Relaxed structures from a DFT study of the aqueous equilibrium [ReO2F3(HF)] + HF ⇌ [ReOF5(H2O)]

They can include metastable forms and fragments. Learned potentials proposed many of the starting structures.

A dissolved species (5 F, 2 H, 2 O and 1 Re atoms, singlet), relaxed in B3LYP-D4 in a continuum of water:
10
pbc="F F F"
Re 0.184 0.461 -0.328
F -1.214 -0.492 -1.201
F 0.993 0.488 1.395
F -0.228 1.442 -1.894
F -1.267 1.314 0.585
F 1.167 2.077 -0.234
O 1.393 -0.494 -0.988
O -0.459 -1.234 0.865
H -0.803 -1.982 0.337
H 0.234 -1.58 1.462

A dissolved species (5 F, 1 O and 1 Re atoms, singlet), relaxed in B3LYP-D4 in a continuum of water:
7
pbc="F F F"
Re 0.032 0.023 -0.128
F -1.744 -0.358 -0.456
F -0.424 -0.313 1.705
F 0.419 -1.781 -0.18
F -0.43 1.768 0.26
F 1.726 0.344 0.531
O 0.421 0.315 -1.732

A dissolved species (5 F, 2 H, 2 O and 1 Re atoms, singlet), relaxed in B3LYP-D4 in a continuum of water:
10
pbc="F F F"
Re -0.454 -0.396 0.121
F 0.515 -0.915 -1.435
F -1.045 1.057 -0.981
F -2.129 -0.377 1.003
F -1.594 -1.557 -0.847
F -0.333 0.949 1.466
O 0.277 -1.559 1.08
O 1.46 0.616 0.033
H 1.846 0.67 -0.864
H 1.458 1.512 0.425

A dissolved species with 12 outer waters (5 F, 26 H, 14 O and 1 Re atoms, singlet), relaxed in B3LYP-D4 in a continuum of water:
46
pbc="F F F"
Re 0.914 0.987 3.467
F -0.557 2.066 2.888
F 1.551 -0.804 3.291
F 0.84 2.512 4.617
F -0.401 0.184 4.625
F 2.185 0.698 4.865
O 2.017 1.657 2.394
O -0.08 0.042 1.914
H -0.442 0.699 1.207
H 0.503 -0.636 1.365
O 1.29 -1.394 0.378
H 1.213 -0.841 -0.45
H 0.95 -2.278 0.168
O 0.181 0.477 -4.038
H 0.033 -0.403 -4.416
H -0.706 0.771 -3.706
O 1.175 0.474 -1.504
H 2.066 0.896 -1.407
H 0.943 0.435 -2.465
O -2.595 -1.336 2.398
H -1.684 -0.986 2.39
H -2.499 -2.278 2.189
O -3.944 -0.588 -2.188
H -3.772 -0.372 -1.23
H -3.621 -1.493 -2.315
O -6.573 -0.185 -2.973
H -7.135 -0.409 -2.216
H -5.653 -0.35 -2.658
O 5.946 -2.319 0.263
H 5.901 -3.162 0.742
H 5.91 -2.573 -0.673
O -0.807 1.494 -0.071
H -0.046 1.202 -0.656
H -0.691 2.446 0.074
O -2.127 1.4 -2.894
H -1.798 1.588 -1.996
H -2.779 0.674 -2.754
O 3.615 1.482 -0.848
H 4.306 1.424 -1.525
H 3.828 0.765 -0.195
O -3.382 0.298 0.283
H -2.53 0.752 0.121
H -3.182 -0.336 1.009
O 3.939 -0.525 0.972
H 4.618 -1.189 0.716
H 3.077 -0.969 0.84
